Relaxed structures: P63/mmc V2AlC(0001) on Pna21 ZnSiN2(010)

10 cells of V2AlC(0001) on 3 of ZnSiN2(010), with [1-100] along [100]; the film is strained by +4.8% and +4.6% in the plane and −2.9% along its normal. The learned potential PET-MAD placed the film on the substrate, for up to three pairs of terminations. DFT then relaxed up to 6 Å on each side of the interface, with the rest of the substrate held and the rest of the film rigid, and the same atoms of each slab alone.

The interface (20 Al, 20 C, 72 N, 36 Si, 40 V and 36 Zn atoms), relaxed in r2SCAN+rVV10:
224
Lattice="0 5.2289 0 -15.0559 0 0 0 0 43.2" pbc="T T F"
N -14.305 2.886 6.641
N -9.287 2.886 6.641
N -4.268 2.886 6.641
Zn -10.141 4.562 6.953
Zn -5.123 4.562 6.953
Zn -0.104 4.562 6.953
N -12.053 4.673 7.026
N -7.034 4.673 7.026
N -2.015 4.673 7.026
Si -12.77 3.154 7.125
Si -7.751 3.154 7.125
Si -2.733 3.154 7.125
N -12.053 2.047 8.212
N -7.035 2.047 8.212
N -2.016 2.047 8.212
Zn -10.044 2.131 8.319
Zn -5.026 2.131 8.319
Zn -0.007 2.131 8.319
Si -12.558 0.385 8.383
Si -7.54 0.385 8.383
Si -2.521 0.385 8.383
N -14.292 0.284 8.557
N -9.273 0.284 8.557
N -4.255 0.284 8.557
N -11.782 4.958 9.806
N -6.764 4.958 9.806
N -1.745 4.958 9.806
Zn -12.55 3.071 9.994
Zn -7.531 3.071 9.994
Zn -2.512 3.071 9.994
Si -10.041 4.846 9.968
Si -5.022 4.846 9.968
Si -0.004 4.846 9.968
N -14.583 3.169 10.115
N -9.564 3.169 10.115
N -4.546 3.169 10.115
N -14.578 0.561 11.357
N -9.56 0.561 11.357
N -4.541 0.561 11.357
Zn -12.547 0.439 11.533
Zn -7.528 0.439 11.533
Zn -2.51 0.439 11.533
Si -10.038 2.233 11.514
Si -5.019 2.233 11.514
Si 0 2.233 11.514
N -11.776 2.323 11.681
N -6.757 2.323 11.681
N -1.739 2.323 11.681
N -14.285 2.906 12.915
N -9.267 2.906 12.915
N -4.248 2.906 12.915
Si -12.55 2.994 13.079
Si -7.531 2.994 13.079
Si -2.513 2.994 13.079
Zn -10.037 4.792 13.075
Zn -5.018 4.792 13.075
Zn 0 4.792 13.075
N -12.071 4.665 13.246
N -7.052 4.665 13.246
N -2.033 4.665 13.246
N -12.071 2.051 14.472
N -7.052 2.051 14.472
N -2.033 2.051 14.472
Si -12.55 0.38 14.639
Si -7.531 0.38 14.639
Si -2.513 0.38 14.639
Zn -10.037 2.178 14.643
Zn -5.018 2.178 14.643
Zn 0 2.178 14.643
N -14.285 0.291 14.803
N -9.267 0.291 14.803
N -4.248 0.291 14.803
N -11.776 4.938 16.037
N -6.757 4.938 16.037
N -1.739 4.938 16.037
Zn -12.546 3.051 16.197
Zn -7.528 3.051 16.197
Zn -2.509 3.051 16.197
Si -10.041 4.849 16.201
Si -5.022 4.849 16.201
Si -0.003 4.849 16.201
N -14.58 3.178 16.368
N -9.561 3.178 16.368
N -4.543 3.178 16.368
N -14.58 0.563 17.594
N -9.561 0.563 17.594
N -4.543 0.563 17.594
Zn -12.546 0.436 17.765
Zn -7.528 0.436 17.765
Zn -2.509 0.436 17.765
Si -10.041 2.235 17.761
Si -5.022 2.235 17.761
Si -0.003 2.235 17.761
N -11.776 2.323 17.925
N -6.757 2.323 17.925
N -1.739 2.323 17.925
N -4.231 2.925 19.141
N -14.277 2.902 19.164
N -9.274 2.912 19.157
Si -12.544 2.991 19.345
Si -7.538 3.005 19.303
Si -2.496 3.002 19.33
Zn -15.032 4.796 19.331
Zn -10.04 4.799 19.335
Zn -5.024 4.796 19.289
N -7.067 4.676 19.449
N -12.068 4.669 19.514
N -2.005 4.671 19.477
N -7.043 2.058 20.678
N -2 2.062 20.736
Si -7.546 0.399 20.832
N -12.078 2.059 20.776
Zn -5.011 2.216 20.849
Si -12.542 0.372 20.921
Si -2.491 0.389 20.858
Zn -15.025 2.188 20.901
Zn -10.047 2.171 20.867
N -4.227 0.352 20.958
N -14.28 0.288 21.077
N -9.27 0.306 21.08
N -6.732 4.909 22.152
N -11.74 4.927 22.322
Si -5.012 4.913 22.329
N -1.75 4.917 22.268
Zn -7.509 3.055 22.379
Zn -2.459 2.972 22.542
N -4.473 3.274 22.503
Si -9.985 4.843 22.518
Si -0.022 4.874 22.484
Zn -12.492 3.004 22.605
N -14.585 3.2 22.641
N -9.524 3.16 22.552
N -4.66 0.688 23.7
N -14.576 0.625 23.833
Zn -2.758 0.08 23.947
Si -4.971 2.399 23.924
Zn -12.618 0.138 24.039
Zn -7.101 0.317 23.953
N -9.481 0.51 23.957
Si -9.805 2.221 23.982
Si -0.038 2.262 24.029
N -6.721 2.466 24.07
N -1.819 2.295 24.496
N -11.471 2.427 24.55
V -6.701 3.252 25.812
V -5.125 0.618 25.889
V -12.654 3.262 25.925
V -3.493 3.259 25.886
V -14.266 0.633 25.98
V -8.334 0.705 25.965
V -11.196 0.8 25.982
V -2.079 0.792 26.12
V -9.82 3.274 26.079
V -0.716 3.273 26.071
C -6.695 1.515 26.89
C -5.163 4.138 26.893
C -8.209 4.17 26.921
C -12.754 1.54 27.003
C -3.668 1.555 26.979
C -14.209 4.173 27.024
C -11.273 4.211 27.032
C -9.735 1.614 27.111
C -0.607 1.59 27.132
C -2.156 4.226 27.091
V -5.201 2.436 27.976
V -8.148 2.459 28.031
V -6.697 5.042 28.003
V -3.712 5.025 28.042
V -14.178 2.463 28.095
V -11.27 2.453 28.123
V -2.193 2.474 28.131
V -12.716 5.067 28.082
V -9.705 5.075 28.073
V -0.644 5.053 28.131
Al -14.221 0.704 30.191
Al -11.21 0.704 30.191
Al -8.199 0.704 30.191
Al -5.188 0.704 30.191
Al -2.176 0.704 30.191
Al -12.716 3.319 30.191
Al -9.704 3.319 30.191
Al -6.693 3.319 30.191
Al -3.682 3.319 30.191
Al -0.671 3.319 30.191
V -14.223 2.444 32.317
V -11.211 2.444 32.317
V -8.2 2.444 32.317
V -5.189 2.444 32.317
V -2.178 2.444 32.317
V -12.717 5.058 32.317
V -9.706 5.058 32.317
V -6.695 5.058 32.317
V -3.684 5.058 32.317
V -0.672 5.058 32.317
C -12.716 1.571 33.384
C -9.705 1.571 33.384
C -6.694 1.571 33.384
C -3.683 1.571 33.384
C -0.671 1.571 33.384
C -14.222 4.185 33.384
C -11.211 4.185 33.384
C -8.2 4.185 33.384
C -5.188 4.185 33.384
C -2.177 4.185 33.384
V -14.221 0.701 34.45
V -11.21 0.701 34.45
V -8.199 0.701 34.45
V -5.188 0.701 34.45
V -2.176 0.701 34.45
V -12.716 3.315 34.45
V -9.704 3.315 34.45
V -6.693 3.315 34.45
V -3.682 3.315 34.45
V -0.671 3.315 34.45
Al -14.217 2.44 36.611
Al -11.206 2.44 36.611
Al -8.195 2.44 36.611
Al -5.184 2.44 36.611
Al -2.172 2.44 36.611
Al -12.711 5.055 36.611
Al -9.7 5.055 36.611
Al -6.689 5.055 36.611
Al -3.678 5.055 36.611
Al -0.667 5.055 36.611

The strained slab of P63/mmc V2AlC(0001) alone (20 Al, 20 C and 40 V atoms), relaxed in r2SCAN+rVV10:
80
Lattice="0 5.2289 0 -15.0559 0 0 0 0 24" pbc="T T F"
V -14.104 0.821 6.712
V -11.093 0.821 6.712
V -8.082 0.821 6.712
V -5.071 0.821 6.712
V -2.059 0.821 6.712
V -12.599 3.436 6.712
V -9.588 3.436 6.712
V -6.576 3.436 6.712
V -3.565 3.436 6.712
V -0.554 3.436 6.712
C -12.598 1.694 7.673
C -9.587 1.694 7.673
C -6.576 1.694 7.673
C -3.565 1.694 7.673
C -0.554 1.694 7.673
C -14.104 4.309 7.673
C -11.093 4.309 7.673
C -8.082 4.309 7.673
C -5.071 4.309 7.673
C -2.059 4.309 7.673
V -14.104 2.567 8.756
V -11.093 2.567 8.756
V -8.082 2.567 8.756
V -5.07 2.567 8.756
V -2.059 2.567 8.756
V -12.598 5.181 8.756
V -9.587 5.181 8.756
V -6.576 5.181 8.756
V -3.565 5.181 8.756
V -0.554 5.181 8.756
Al -14.104 0.826 10.882
Al -11.093 0.826 10.882
Al -8.082 0.826 10.882
Al -5.071 0.826 10.882
Al -2.059 0.826 10.882
Al -12.599 3.44 10.882
Al -9.587 3.44 10.882
Al -6.576 3.44 10.882
Al -3.565 3.44 10.882
Al -0.554 3.44 10.882
V -14.106 2.566 13.008
V -11.094 2.566 13.008
V -8.083 2.566 13.008
V -5.072 2.566 13.008
V -2.061 2.566 13.008
V -12.6 5.18 13.008
V -9.589 5.18 13.008
V -6.578 5.18 13.008
V -3.567 5.18 13.008
V -0.555 5.18 13.008
C -12.599 1.692 14.075
C -9.588 1.692 14.075
C -6.577 1.692 14.075
C -3.566 1.692 14.075
C -0.554 1.692 14.075
C -14.105 4.307 14.075
C -11.094 4.307 14.075
C -8.082 4.307 14.075
C -5.071 4.307 14.075
C -2.06 4.307 14.075
V -14.104 0.823 15.141
V -11.093 0.823 15.141
V -8.082 0.823 15.141
V -5.071 0.823 15.141
V -2.059 0.823 15.141
V -12.598 3.437 15.141
V -9.587 3.437 15.141
V -6.576 3.437 15.141
V -3.565 3.437 15.141
V -0.554 3.437 15.141
Al -14.1 2.562 17.302
Al -11.089 2.562 17.302
Al -8.078 2.562 17.302
Al -5.066 2.562 17.302
Al -2.055 2.562 17.302
Al -12.594 5.177 17.302
Al -9.583 5.177 17.302
Al -6.572 5.177 17.302
Al -3.561 5.177 17.302
Al -0.55 5.177 17.302

The interface (20 Al, 20 C, 72 N, 36 Si, 40 V and 36 Zn atoms), relaxed in r2SCAN+rVV10:
224
Lattice="0 5.2289 0 -15.0559 0 0 0 0 43.2" pbc="T T F"
N -12.035 2.119 6.649
N -7.016 2.119 6.649
N -1.998 2.119 6.649
Zn -10.158 2.077 6.942
Zn -5.139 2.077 6.942
Zn -0.121 2.077 6.942
N -14.257 0.33 7.049
N -9.238 0.33 7.049
N -4.219 0.33 7.049
Si -12.631 0.675 7.156
Si -7.613 0.675 7.156
Si -2.594 0.675 7.156
N -11.761 4.924 8.24
N -6.742 4.924 8.24
N -1.723 4.924 8.24
Zn -12.557 3.094 8.332
Zn -7.538 3.094 8.332
Zn -2.519 3.094 8.332
Si -15.038 4.845 8.404
Si -10.019 4.845 8.404
Si -5.001 4.845 8.404
N -14.577 3.181 8.579
N -9.558 3.181 8.579
N -4.539 3.181 8.579
N -14.584 0.561 9.82
N -9.565 0.561 9.82
N -4.547 0.561 9.82
Zn -12.547 0.447 10.021
Zn -7.528 0.447 10.021
Zn -2.51 0.447 10.021
Si -10.045 2.239 9.977
Si -5.027 2.239 9.977
Si -0.008 2.239 9.977
N -11.784 2.33 10.124
N -6.765 2.33 10.124
N -1.747 2.33 10.124
N -14.29 2.91 11.375
N -9.271 2.91 11.375
N -4.253 2.91 11.375
Si -12.551 2.994 11.529
Si -7.533 2.994 11.529
Si -2.514 2.994 11.529
Zn -10.038 4.793 11.537
Zn -5.019 4.793 11.537
Zn 0 4.793 11.537
N -12.071 4.665 11.7
N -7.052 4.665 11.7
N -2.033 4.665 11.7
N -12.071 2.051 12.925
N -7.052 2.051 12.925
N -2.033 2.051 12.925
Si -12.55 0.38 13.093
Si -7.531 0.38 13.093
Si -2.513 0.38 13.093
Zn -10.037 2.178 13.097
Zn -5.018 2.178 13.097
Zn 0 2.178 13.097
N -14.285 0.291 13.257
N -9.267 0.291 13.257
N -4.248 0.291 13.257
N -11.776 4.938 14.491
N -6.757 4.938 14.491
N -1.739 4.938 14.491
Zn -12.546 3.051 14.651
Zn -7.528 3.051 14.651
Zn -2.509 3.051 14.651
Si -10.041 4.849 14.655
Si -5.022 4.849 14.655
Si -0.003 4.849 14.655
N -14.58 3.178 14.822
N -9.561 3.178 14.822
N -4.543 3.178 14.822
N -14.58 0.563 16.048
N -9.561 0.563 16.048
N -4.543 0.563 16.048
Zn -12.546 0.436 16.219
Zn -7.528 0.436 16.219
Zn -2.509 0.436 16.219
Si -10.041 2.235 16.215
Si -5.022 2.235 16.215
Si -0.003 2.235 16.215
N -11.776 2.323 16.379
N -6.757 2.323 16.379
N -1.739 2.323 16.379
N -14.285 2.906 17.613
N -9.267 2.906 17.613
N -4.248 2.906 17.613
Si -12.55 2.994 17.777
Si -7.531 2.994 17.777
Si -2.513 2.994 17.777
Zn -10.037 4.792 17.773
Zn -5.018 4.792 17.773
Zn 0 4.792 17.773
N -12.071 4.665 17.944
N -7.052 4.665 17.944
N -2.033 4.665 17.944
N -12.059 2.044 19.165
N -7.049 2.059 19.171
N -2.032 2.053 19.172
Si -12.551 0.374 19.316
Si -7.521 0.385 19.34
Si -2.52 0.382 19.345
Zn -0.002 2.17 19.346
Zn -10.023 2.183 19.372
Zn -5.013 2.197 19.354
N -14.289 0.278 19.484
N -9.257 0.29 19.505
N -4.258 0.305 19.494
N -11.749 4.89 20.673
N -6.755 4.96 20.749
N -1.767 4.941 20.756
Zn -12.554 3.037 20.874
Zn -7.506 3.071 20.882
Zn -2.533 3.056 20.886
Si -0.036 4.827 20.871
Si -10.023 4.851 20.907
Si -5.016 4.88 20.908
N -14.579 3.173 21.091
N -4.551 3.207 21.09
N -9.527 3.195 21.154
N -14.6 0.565 22.209
Zn -12.574 0.416 22.28
N -9.559 0.577 22.296
N -4.512 0.609 22.282
Zn -7.549 0.45 22.489
N -11.761 2.214 22.542
Si -10.023 2.241 22.539
Si -0.045 2.209 22.466
Si -5.022 2.276 22.498
Zn -2.453 0.42 22.621
N -6.772 2.326 22.6
N -1.764 2.356 22.598
N -14.307 2.655 23.93
N -4.273 2.921 23.934
N -12.339 4.517 23.924
Si -12.559 2.806 23.95
Si -7.52 3.022 23.994
Zn -14.413 4.99 24.004
Zn -5.018 4.971 23.988
Zn -10.445 5.139 23.975
N -9.314 2.792 24.11
Si -2.481 2.997 24.051
N -7.145 4.703 24.162
N -2.093 4.721 24.425
V -14.071 1.806 25.854
V -10.944 1.79 25.919
V -4.942 1.816 25.875
V -0.665 4.305 25.935
V -12.487 4.439 25.918
V -2.021 1.667 26.031
V -8.093 1.776 25.973
V -9.493 4.253 26.034
V -3.509 4.316 25.978
V -6.534 4.388 25.953
C -0.478 0.827 26.949
C -12.535 0.927 26.919
C -6.493 0.925 26.905
C -14.043 3.519 26.909
C -9.54 0.795 27.004
C -3.542 0.848 26.977
C -11.035 3.497 26.994
C -5.025 3.475 27.008
C -7.993 3.447 27.051
C -2.037 3.413 27.071
V -11.055 0.016 28.035
V -12.551 2.619 28.004
V -6.494 2.592 28.048
V -0.463 2.577 28.028
V -14.046 5.225 28.002
V -8 5.226 28.031
V -5.028 5.223 28.039
V -9.544 2.555 28.078
V -3.548 2.586 28.079
V -2.001 5.187 28.084
Al -14.048 1.722 30.164
Al -11.036 1.722 30.164
Al -8.025 1.722 30.164
Al -5.014 1.722 30.164
Al -2.003 1.722 30.164
Al -12.542 4.336 30.164
Al -9.531 4.336 30.164
Al -6.52 4.336 30.164
Al -3.509 4.336 30.164
Al -0.497 4.336 30.164
V -12.544 2.596 32.289
V -9.532 2.596 32.289
V -6.521 2.596 32.289
V -3.51 2.596 32.289
V -0.499 2.596 32.289
V -14.049 5.211 32.289
V -11.038 5.211 32.289
V -8.027 5.211 32.289
V -5.016 5.211 32.289
V -2.005 5.211 32.289
C -12.543 0.855 33.356
C -9.532 0.855 33.356
C -6.52 0.855 33.356
C -3.509 0.855 33.356
C -0.498 0.855 33.356
C -14.048 3.47 33.356
C -11.037 3.47 33.356
C -8.026 3.47 33.356
C -5.015 3.47 33.356
C -2.004 3.47 33.356
V -14.048 1.725 34.422
V -11.036 1.725 34.422
V -8.025 1.725 34.422
V -5.014 1.725 34.422
V -2.003 1.725 34.422
V -12.542 4.339 34.422
V -9.531 4.339 34.422
V -6.52 4.339 34.422
V -3.508 4.339 34.422
V -0.497 4.339 34.422
Al -12.538 2.6 36.583
Al -9.527 2.6 36.583
Al -6.516 2.6 36.583
Al -3.504 2.6 36.583
Al -0.493 2.6 36.583
Al -14.044 5.214 36.583
Al -11.032 5.214 36.583
Al -8.021 5.214 36.583
Al -5.01 5.214 36.583
Al -1.999 5.214 36.583

The interface (20 Al, 20 C, 72 N, 36 Si, 40 V and 36 Zn atoms), relaxed in r2SCAN+rVV10:
224
Lattice="0 5.2289 0 -15.0559 0 0 0 0 43.2" pbc="T T F"
N -12.035 2.119 6.648
N -7.016 2.119 6.648
N -1.998 2.119 6.648
Zn -10.158 2.077 6.941
Zn -5.139 2.077 6.941
Zn -0.121 2.077 6.941
N -14.257 0.33 7.048
N -9.238 0.33 7.048
N -4.219 0.33 7.048
Si -12.631 0.675 7.155
Si -7.613 0.675 7.155
Si -2.594 0.675 7.155
N -11.761 4.924 8.239
N -6.742 4.924 8.239
N -1.723 4.924 8.239
Zn -12.557 3.094 8.331
Zn -7.538 3.094 8.331
Zn -2.519 3.094 8.331
Si -15.038 4.845 8.403
Si -10.019 4.845 8.403
Si -5.001 4.845 8.403
N -14.577 3.181 8.578
N -9.558 3.181 8.578
N -4.539 3.181 8.578
N -14.584 0.561 9.819
N -9.565 0.561 9.819
N -4.547 0.561 9.819
Zn -12.547 0.447 10.02
Zn -7.528 0.447 10.02
Zn -2.51 0.447 10.02
Si -10.045 2.239 9.976
Si -5.027 2.239 9.976
Si -0.008 2.239 9.976
N -11.784 2.33 10.123
N -6.765 2.33 10.123
N -1.747 2.33 10.123
N -14.29 2.91 11.374
N -9.271 2.91 11.374
N -4.253 2.91 11.374
Si -12.551 2.994 11.528
Si -7.533 2.994 11.528
Si -2.514 2.994 11.528
Zn -10.038 4.793 11.536
Zn -5.019 4.793 11.536
Zn 0 4.793 11.536
N -12.071 4.665 11.699
N -7.052 4.665 11.699
N -2.033 4.665 11.699
N -12.071 2.051 12.924
N -7.052 2.051 12.924
N -2.033 2.051 12.924
Si -12.55 0.38 13.092
Si -7.531 0.38 13.092
Si -2.513 0.38 13.092
Zn -10.037 2.178 13.096
Zn -5.018 2.178 13.096
Zn 0 2.178 13.096
N -14.285 0.291 13.256
N -9.267 0.291 13.256
N -4.248 0.291 13.256
N -11.776 4.938 14.49
N -6.757 4.938 14.49
N -1.739 4.938 14.49
Zn -12.546 3.051 14.65
Zn -7.528 3.051 14.65
Zn -2.509 3.051 14.65
Si -10.041 4.849 14.654
Si -5.022 4.849 14.654
Si -0.003 4.849 14.654
N -14.58 3.178 14.821
N -9.561 3.178 14.821
N -4.543 3.178 14.821
N -14.58 0.563 16.047
N -9.561 0.563 16.047
N -4.543 0.563 16.047
Zn -12.546 0.436 16.218
Zn -7.528 0.436 16.218
Zn -2.509 0.436 16.218
Si -10.041 2.235 16.214
Si -5.022 2.235 16.214
Si -0.003 2.235 16.214
N -11.776 2.323 16.378
N -6.757 2.323 16.378
N -1.739 2.323 16.378
N -14.285 2.906 17.612
N -9.267 2.906 17.612
N -4.248 2.906 17.612
Si -12.55 2.994 17.776
Si -7.531 2.994 17.776
Si -2.513 2.994 17.776
Zn -10.037 4.792 17.772
Zn -5.018 4.792 17.772
Zn 0 4.792 17.772
N -12.071 4.665 17.943
N -7.052 4.665 17.943
N -2.033 4.665 17.943
N -12.071 2.058 19.167
N -7.037 2.053 19.166
N -2.034 2.054 19.174
Si -12.548 0.387 19.335
Si -7.527 0.384 19.338
Si -2.513 0.379 19.337
Zn -10.039 2.189 19.327
Zn -15.054 2.182 19.352
Zn -5.009 2.178 19.356
N -14.286 0.292 19.493
N -9.266 0.312 19.472
N -4.25 0.281 19.492
N -6.764 4.936 20.74
N -1.739 4.937 20.734
N -11.773 4.96 20.736
Zn -12.545 3.079 20.873
Zn -7.52 3.052 20.883
Zn -2.506 3.055 20.903
Si -5.033 4.841 20.888
Si -0.004 4.849 20.891
Si -10.033 4.875 20.872
N -9.546 3.208 21.024
N -14.568 3.184 21.093
N -4.539 3.177 21.122
N -9.527 0.606 22.238
N -14.58 0.565 22.274
N -4.533 0.57 22.251
Si -10.027 2.269 22.404
Zn -12.548 0.476 22.483
Zn -2.502 0.458 22.464
Si -15.027 2.235 22.496
Si -5.058 2.202 22.491
Zn -7.506 0.416 22.554
N -6.788 2.298 22.608
N -1.713 2.331 22.618
N -11.755 2.352 22.574
N -9.32 2.971 23.824
N -14.186 2.882 23.905
Zn -4.869 4.758 23.913
N -4.286 2.749 23.974
Si -7.531 3.024 24.008
Si -2.5 2.968 24.027
Si -12.424 3.093 23.99
Zn -0.083 4.861 23.957
Zn -10.02 4.952 23.965
N -6.881 4.636 24.186
N -2.317 4.684 24.175
N -12.05 4.761 24.175
Al -10.126 2.493 25.62
Al -14.171 2.369 25.814
Al -12.143 0.385 25.863
Al -4.586 2.432 25.906
Al -6.456 4.865 26.029
Al -2.861 5.012 25.986
Al -7.371 2.194 26.23
Al -1.744 2.287 26.209
Al -9.205 5.207 26.241
Al -0.031 5.125 26.284
V -4.629 0.683 28.019
V -12.146 3.309 28.097
V -9.121 3.296 28.073
V -6.085 3.296 28.142
V -3.13 3.308 28.144
V -0.105 3.296 28.112
V -13.608 0.737 28.151
V -10.668 0.729 28.185
V -7.619 0.657 28.192
V -1.617 0.672 28.192
C -6.095 1.548 29.192
C -12.145 1.613 29.212
C -9.134 1.566 29.203
C -3.137 1.555 29.186
C -0.092 1.565 29.21
C -7.623 4.145 29.204
C -13.637 4.19 29.166
C -10.638 4.186 29.158
C -4.613 4.192 29.175
C -1.608 4.157 29.211
V -7.626 2.427 30.267
V -4.615 2.416 30.257
V -1.604 2.434 30.275
V -13.641 2.457 30.265
V -10.635 2.462 30.26
V -9.138 5.027 30.262
V -6.098 5.043 30.265
V -0.083 5.037 30.261
V -12.142 5.062 30.257
V -3.133 5.05 30.264
Al -13.647 0.694 32.364
Al -10.636 0.694 32.364
Al -7.625 0.694 32.364
Al -4.614 0.694 32.364
Al -1.602 0.694 32.364
Al -12.141 3.309 32.364
Al -9.13 3.309 32.364
Al -6.119 3.309 32.364
Al -3.108 3.309 32.364
Al -0.097 3.309 32.364
V -13.645 2.436 34.502
V -10.634 2.436 34.502
V -7.622 2.436 34.502
V -4.611 2.436 34.502
V -1.6 2.436 34.502
V -12.139 5.05 34.502
V -9.128 5.05 34.502
V -6.117 5.05 34.502
V -3.106 5.05 34.502
V -0.094 5.05 34.502
C -12.142 1.564 35.572
C -9.13 1.564 35.572
C -6.119 1.564 35.572
C -3.108 1.564 35.572
C -0.097 1.564 35.572
C -13.647 4.178 35.572
C -10.636 4.178 35.572
C -7.625 4.178 35.572
C -4.614 4.178 35.572
C -1.603 4.178 35.572
V -13.648 0.691 36.548
V -10.636 0.691 36.548
V -7.625 0.691 36.548
V -4.614 0.691 36.548
V -1.603 0.691 36.548
V -12.142 3.305 36.548
V -9.131 3.305 36.548
V -6.12 3.305 36.548
V -3.108 3.305 36.548
V -0.097 3.305 36.548

The strained slab of P63/mmc V2AlC(0001) alone (20 Al, 20 C and 40 V atoms), relaxed in r2SCAN+rVV10:
80
Lattice="0 5.2289 0 -15.0559 0 0 0 0 24" pbc="T T F"
Al -13.628 2.467 6.795
Al -10.617 2.467 6.795
Al -7.606 2.467 6.795
Al -4.595 2.467 6.795
Al -1.583 2.467 6.795
Al -12.123 5.081 6.795
Al -9.111 5.081 6.795
Al -6.1 5.081 6.795
Al -3.089 5.081 6.795
Al -0.078 5.081 6.795
V -13.629 0.727 8.886
V -10.617 0.727 8.886
V -7.606 0.727 8.886
V -4.595 0.727 8.886
V -1.584 0.727 8.886
V -12.123 3.341 8.886
V -9.112 3.341 8.886
V -6.101 3.341 8.886
V -3.09 3.341 8.886
V -0.078 3.341 8.886
C -12.123 1.598 9.955
C -9.112 1.598 9.955
C -6.101 1.598 9.955
C -3.09 1.598 9.955
C -0.078 1.598 9.955
C -13.629 4.213 9.955
C -10.617 4.213 9.955
C -7.606 4.213 9.955
C -4.595 4.213 9.955
C -1.584 4.213 9.955
V -13.629 2.471 11.021
V -10.617 2.471 11.021
V -7.606 2.471 11.021
V -4.595 2.471 11.021
V -1.584 2.471 11.021
V -12.123 5.086 11.021
V -9.112 5.086 11.021
V -6.101 5.086 11.021
V -3.09 5.086 11.021
V -0.078 5.086 11.021
Al -13.63 0.728 13.117
Al -10.618 0.728 13.117
Al -7.607 0.728 13.117
Al -4.596 0.728 13.117
Al -1.585 0.728 13.117
Al -12.124 3.343 13.117
Al -9.113 3.343 13.117
Al -6.102 3.343 13.117
Al -3.091 3.343 13.117
Al -0.079 3.343 13.117
V -13.627 2.47 15.254
V -10.616 2.47 15.254
V -7.605 2.47 15.254
V -4.594 2.47 15.254
V -1.583 2.47 15.254
V -12.122 5.085 15.254
V -9.111 5.085 15.254
V -6.099 5.085 15.254
V -3.088 5.085 15.254
V -0.077 5.085 15.254
C -12.124 1.598 16.324
C -9.113 1.598 16.324
C -6.102 1.598 16.324
C -3.091 1.598 16.324
C -0.08 1.598 16.324
C -13.63 4.212 16.324
C -10.619 4.212 16.324
C -7.608 4.212 16.324
C -4.596 4.212 16.324
C -1.585 4.212 16.324
V -13.63 0.725 17.3
V -10.619 0.725 17.3
V -7.608 0.725 17.3
V -4.597 0.725 17.3
V -1.586 0.725 17.3
V -12.125 3.339 17.3
V -9.114 3.339 17.3
V -6.102 3.339 17.3
V -3.091 3.339 17.3
V -0.08 3.339 17.3
